Relaxed structures from a DFT study of randomly placed Cl atoms on N sites in Ta2N (P-3m1); 6.1 per 100 lattice sites, or 18% of the N sites

They can include metastable forms, forms that only their symmetry keeps from distorting, and reference structures, such as a clean host or a free molecule. Many lattices were held, and may come from another functional. Learned potentials proposed many of the starting structures, and made any amorphous part.

A periodic cell (12 Cl, 54 N and 132 Ta atoms), relaxed in PBEsol with the lattice free:
198
Lattice="6.2546 -5.3575 9.8528 9.418 10.762 0.0006 -7.8522 8.0768 9.9013" pbc="T T T"
N 9.296 10.716 0.086
Ta 2.963 1.724 1.327
Ta -0.059 1.763 1.284
Ta 4.668 4.589 1.332
Ta 6.221 7.216 1.295
Ta 7.751 9.873 1.328
Ta 3.47 3.7 3.487
Ta 1.539 0.723 3.596
Ta -0.13 3.603 3.612
Ta 1.628 6.255 3.707
Ta 4.771 6.297 3.72
Ta 7.846 6.293 3.712
Ta 6.272 8.939 3.7
Ta 9.368 8.93 3.707
Ta 3.178 8.952 3.677
Ta 4.756 11.622 3.665
Ta 7.842 11.633 3.68
Ta 6.325 3.626 3.752
Ta 4.652 0.919 3.861
N -1.59 2.676 4.885
Cl 1.777 2.801 4.937
N 0.045 5.322 4.908
N 3.157 5.361 4.945
N 1.629 8.095 4.888
N 3.175 10.748 4.902
N 6.277 10.732 4.902
N 9.397 10.729 4.897
N 4.74 13.443 4.872
N 3.043 -0.035 4.986
N 4.689 2.722 5.025
N 7.856 2.734 5.004
N 6.301 5.397 4.976
N 9.37 5.404 4.979
N 4.718 8.09 4.954
N 7.833 8.057 4.958
N 10.909 8.064 4.955
Ta 0.052 7.209 6.044
Ta -0.102 1.744 6.108
Ta -1.529 4.472 6.136
Ta 1.616 9.888 6.123
Ta 7.81 9.853 6.143
Ta 6.276 12.547 6.095
Ta 3.197 12.58 6.091
Ta 4.807 15.249 6.115
Ta 1.499 -0.894 6.193
Ta 4.689 -0.902 6.195
Ta 6.291 1.838 6.198
Ta 4.705 4.504 6.189
Ta 7.827 4.514 6.226
Ta -3.026 7.206 6.208
Ta 3.152 7.223 6.173
Ta 6.268 7.191 6.192
Ta 9.385 7.181 6.219
Ta 12.473 7.196 6.156
Ta 4.721 9.885 6.169
Ta 3.307 1.64 6.364
Ta 1.541 4.735 6.367
Ta -0.595 8.751 8.165
Ta -1.379 12.16 8.236
Ta 5.887 14.332 8.245
Ta 8.303 11.634 8.31
Ta 1.69 11.903 8.425
Ta 3.111 -2.065 8.451
Ta 1.553 1.038 8.523
Ta 4.973 1.058 8.536
Ta -1.482 6.236 8.485
Ta 6.368 8.863 8.507
Ta 4.421 11.779 8.518
Ta 3.273 3.616 8.624
Ta 6.354 3.625 8.612
Ta 9.415 3.605 8.617
Ta 0.195 3.661 8.587
Ta 1.683 6.215 8.608
Ta 10.972 6.243 8.616
Ta -4.963 6.318 8.592
Ta 4.782 6.296 8.574
Ta 7.888 6.256 8.597
Ta 9.465 8.945 8.616
Ta 3.34 9.063 8.554
Ta 6.219 -1.77 8.695
Ta 7.877 0.944 8.697
Ta 12.484 3.615 8.662
Ta 14.057 6.275 8.67
Ta -3.362 8.712 8.7
Ta 3.049 14.433 8.734
Ta -0.019 14.444 8.75
Cl 1.264 8.369 9.565
Cl -2.758 10.836 9.64
Cl 6.385 11.024 9.69
Cl 3.239 -0.073 9.794
Cl -1.805 2.668 9.842
N 1.745 2.748 9.85
N -0.013 5.375 9.844
N 3.257 5.391 9.827
N 6.342 5.399 9.84
N 4.836 8.093 9.795
N 7.882 8.054 9.82
Cl -0.032 10.679 9.837
N 9.536 10.721 9.849
N 7.763 -2.666 9.931
N 4.651 -2.641 9.903
N 6.293 0.022 9.923
N 9.393 0.041 9.909
N 4.8 2.741 9.876
N 7.874 2.745 9.903
N 10.925 2.736 9.914
N 9.416 5.365 9.858
N 12.492 5.384 9.896
N 11.007 8.047 9.858
N 2.93 10.762 9.882
N 4.612 13.496 9.911
N -4.923 8 10.007
N -1.71 7.975 9.955
N -1.616 13.489 9.973
N 1.461 13.473 9.978
N -0.074 16.21 9.995
N 2.992 16.194 9.952
Cl -2.959 5.117 10.07
Ta 1.659 4.537 11.049
Ta 3.319 7.136 11.039
Ta 7.866 -0.891 11.121
Ta 0.293 1.69 11.068
Ta 6.31 1.819 11.15
Ta 4.824 4.531 11.079
Ta 7.871 4.512 11.134
Ta 9.418 7.147 11.054
Ta 6.344 7.196 11.068
Ta 12.535 7.188 11.138
Ta 4.617 9.798 11.104
Ta 7.957 9.806 11.081
Ta 2.963 12.485 11.143
Ta 9.39 1.832 11.167
Ta 3.258 1.972 11.197
Ta 10.946 4.51 11.151
Ta -0.175 7.081 11.172
Ta -6.437 7.161 11.235
Ta 10.908 9.74 11.194
Ta 1.453 15.284 11.206
Ta 4.895 -0.949 11.297
Ta -3.362 7.22 11.257
Ta -0.099 12.726 11.3
Ta 4.404 15.242 11.255
Ta -1.11 4.334 11.52
Ta -1.906 9.55 11.53
Ta 1.834 9.68 11.511
Ta 5.752 12.548 11.457
Ta 1.753 6.762 13.146
Ta 7.933 12.14 13.109
Ta 9.485 8.836 13.332
Ta 6.318 8.854 13.307
Ta 3.226 3.505 13.38
Ta 4.805 6.366 13.437
Ta -1.804 6.475 13.438
Ta 1.734 0.952 13.494
Ta 6.331 3.613 13.493
Ta 7.91 6.265 13.49
Ta 3.126 -1.77 13.55
Ta 4.758 0.912 13.564
Ta -4.781 6.272 13.637
Ta 1.498 11.697 13.632
Ta 4.424 11.753 13.574
Ta 3.077 14.365 13.609
Ta 0.026 3.411 13.693
Ta -0.043 9.026 13.695
Ta 3.175 9.055 13.673
Ta 6.198 14.388 13.662
N 7.897 8.133 14.636
N 4.727 2.734 14.695
N 6.346 5.401 14.657
N 4.821 8.135 14.702
Cl 9.075 10.759 14.743
N 3.187 0.041 14.785
N 1.705 2.672 14.821
N -3.171 5.434 14.844
Cl 0.072 5.59 14.772
Cl 6.363 10.808 14.805
N -1.718 2.705 14.92
Cl 2.721 5.337 14.91
N -1.568 8.062 14.927
N 1.453 8.096 14.937
N 4.619 13.451 14.872
N 3.074 10.782 14.963
Ta 4.802 4.567 15.863
Ta 6.323 7.189 15.867
Ta 3.166 7.381 16.041
Ta 3.069 12.575 16.133
Ta -0.098 1.908 16.169
Ta -1.77 4.481 16.194
Ta 4.547 9.73 16.233
Ta 1.501 9.922 16.159
Ta 6.15 12.769 16.265
Ta -0.053 7.394 16.382
Ta 7.799 9.519 16.394
Ta 1.323 4.103 16.453
Ta 1.422 6.323 18.592
Ta 3.079 9.037 18.588
Ta 7.698 11.711 18.565
Ta -0.168 3.631 18.663

A periodic cell (12 Cl, 54 N and 132 Ta atoms), relaxed in PBEsol with the lattice free:
198
Lattice="10.9404 8.1032 -0.0134 -4.6975 8.0995 9.8695 7.8007 -8.0996 9.8546" pbc="T T T"
Ta 2.976 1.688 1.306
Ta 9.424 7.244 1.254
Ta 7.905 4.706 1.366
Ta 4.731 4.717 1.487
Ta 9.566 9.068 3.548
Ta 3.129 -1.795 3.637
Ta 7.71 0.952 3.646
Ta 3.137 3.388 3.594
Ta 7.916 6.138 3.577
Ta 4.971 6.469 3.618
Ta 1.575 0.871 3.688
Ta -0.032 3.542 3.712
Ta 9.424 3.547 3.695
Ta 10.977 6.304 3.652
Ta 4.667 0.863 3.77
Ta 6.247 3.586 3.752
Cl 2.993 5.552 4.711
N 4.7 -2.696 4.862
N 3.073 -0.043 4.936
N 6.259 -0.025 4.929
N 10.962 2.635 4.897
N 1.555 2.664 4.926
N 4.685 2.687 4.927
N 7.871 2.683 4.934
N 6.317 5.402 4.916
N 9.434 5.378 4.875
N 12.533 5.435 4.875
N 10.944 8.075 4.9
N 4.742 8.198 4.886
Cl 7.677 8.253 4.851
N -0.109 5.316 5.005
N 9.356 10.754 4.962
Ta 4.655 -0.922 6.102
Ta 6.282 1.79 6.113
Ta 7.876 4.512 6.11
Ta 10.984 4.512 6.061
Ta 14.094 4.543 6.092
Ta 12.509 7.181 6.14
Ta 6.208 -3.586 6.168
Ta 7.671 -0.957 6.24
Ta -0.02 1.742 6.173
Ta 3.113 1.794 6.151
Ta 12.538 1.964 6.19
Ta 1.409 4.389 6.249
Ta 4.806 4.41 6.188
Ta -1.621 4.461 6.228
Ta 9.459 7.116 6.162
Ta 4.693 9.932 6.156
Ta 9.4 1.967 6.317
Ta -0.168 7.074 6.255
Ta 6.178 7.06 6.298
Ta 7.822 10.096 6.38
Ta 3.485 7.192 6.492
Ta 10.78 -1.313 6.598
Ta 12.876 3.574 8.312
Ta 10.651 6.29 8.257
Ta 4.761 0.539 8.371
Ta 2.925 3.822 8.435
Ta 6.367 3.754 8.422
Ta 3.274 -1.777 8.526
Ta 1.698 1.016 8.483
Ta 9.173 3.636 8.475
Ta -0.054 8.756 8.532
Ta 3.063 8.852 8.501
Ta 7.812 -4.498 8.605
Ta 6.29 -1.855 8.571
Ta 10.967 0.765 8.609
Ta 7.84 0.881 8.586
Ta 14.107 0.898 8.639
Ta 17.218 0.903 8.649
Ta -0.039 3.607 8.593
Ta 15.723 3.599 8.584
Ta -1.612 6.257 8.603
Ta 1.493 6.278 8.649
Ta 7.743 6.38 8.606
Ta 6.146 9.044 8.617
Ta 9.255 9.104 8.565
Ta 4.782 11.805 8.568
Ta 7.793 11.754 8.641
Ta 6.255 14.43 8.621
Ta 9.355 -1.814 8.743
Ta 12.509 -1.806 8.722
Ta 4.645 6.321 8.71
Cl 4.665 2.582 9.682
N 9.414 -5.403 9.818
N 6.267 0.012 9.791
N 3.169 0.058 9.759
N 1.57 2.743 9.81
N 7.739 2.655 9.799
N 6.209 5.386 9.83
N 9.306 5.477 9.783
N 7.715 8.18 9.766
N 6.205 10.843 9.846
Cl 0.108 10.918 9.766
N 9.39 10.857 9.823
N 6.294 -5.374 9.893
N 4.762 -2.782 9.863
N 7.773 -2.75 9.862
N 10.984 -2.751 9.931
N 9.391 0.021 9.851
N 12.52 -0.027 9.865
N 15.659 0.033 9.873
N 14.137 2.723 9.86
Cl 11.01 3.076 9.905
N -0.064 5.382 9.852
N 3.105 5.407 9.904
N -1.611 8.045 9.859
N -4.669 8.09 9.887
N 1.53 8.101 9.862
N 4.624 8.158 9.858
Cl 2.829 10.808 9.92
N 4.756 13.526 9.897
N 7.794 13.524 9.877
N 14.075 -2.684 9.966
Cl 12.371 5.431 10.038
Cl 11.145 7.882 10.021
Ta 4.752 -0.922 11.018
Ta 7.819 -0.91 11.007
Ta 7.717 4.458 10.998
Ta 6.195 7.226 11.018
Ta 7.804 9.958 10.984
Ta 7.826 -6.312 11.095
Ta 9.394 -3.641 11.069
Ta 10.944 -0.88 11.085
Ta 14.111 -0.829 11.098
Ta 9.304 1.749 11.107
Ta 12.6 1.717 11.054
Ta 15.699 1.812 11.085
Ta -1.586 4.507 11.123
Ta 1.534 4.521 11.077
Ta -3.143 7.183 11.134
Ta -0.069 7.161 11.101
Ta 3.082 7.221 11.071
Ta 10.894 10.046 11.143
Ta 6.27 12.611 11.135
Ta 6.33 -3.6 11.188
Ta 6.391 1.7 11.193
Ta 2.955 1.803 11.194
Ta 14.294 4.374 11.228
Ta 4.661 4.618 11.184
Ta 9.074 7.279 11.173
Ta 4.776 9.877 11.156
Ta 10.445 4.784 11.517
Ta 13.012 7.355 11.495
Ta 1.327 9.581 11.472
Ta 8.854 -1.974 13.215
Ta 6.545 9.256 13.168
Ta 4.517 0.53 13.318
Ta 13.851 1.224 13.314
Ta 7.852 5.98 13.275
Ta 11.067 1.108 13.369
Ta 6.323 3.595 13.437
Ta 4.623 6.067 13.412
Ta 7.595 0.898 13.504
Ta -0.01 3.635 13.513
Ta 2.916 3.674 13.457
Ta 1.523 6.335 13.494
Ta 9.524 9.11 13.47
Ta 7.863 11.741 13.535
Ta 6.138 -1.867 13.565
Ta 9.345 3.545 13.63
Ta 15.626 3.592 13.581
Ta 12.483 3.707 13.586
Ta 1.528 0.909 13.69
Ta 14.051 6.254 13.664
Ta 10.903 6.352 13.671
Cl 9.524 -0.182 14.72
N 6.228 5.388 14.694
Cl 4.96 8.111 14.732
N 6.121 -0.005 14.799
Cl 4.618 2.475 14.766
N 7.731 2.633 14.785
N 1.498 2.746 14.823
N 10.927 2.715 14.81
N 14.063 2.764 14.848
N 3.026 5.426 14.764
N 9.312 5.46 14.81
N 9.412 10.836 14.762
N 4.669 -2.748 14.887
N 3.081 0.04 14.912
N 12.497 5.453 14.859
Cl 7.681 7.864 14.882
N 10.848 8.131 14.905
Ta 7.756 4.476 15.951
Ta 10.928 4.517 15.963
Ta 4.591 4.588 16.021
Ta 4.619 -0.897 16.077
Ta 9.344 1.932 16.081
Ta 14.009 4.534 16.096
Ta 12.469 7.196 16.105
Ta 10.871 9.916 16.077
Ta 6.418 1.666 16.194
Ta 2.85 1.77 16.25
Ta 9.523 7.07 16.294
Ta 9.499 4.016 18.083
Ta 6.03 3.774 18.295
Ta 4.673 0.895 18.51
Ta 10.981 6.346 18.555
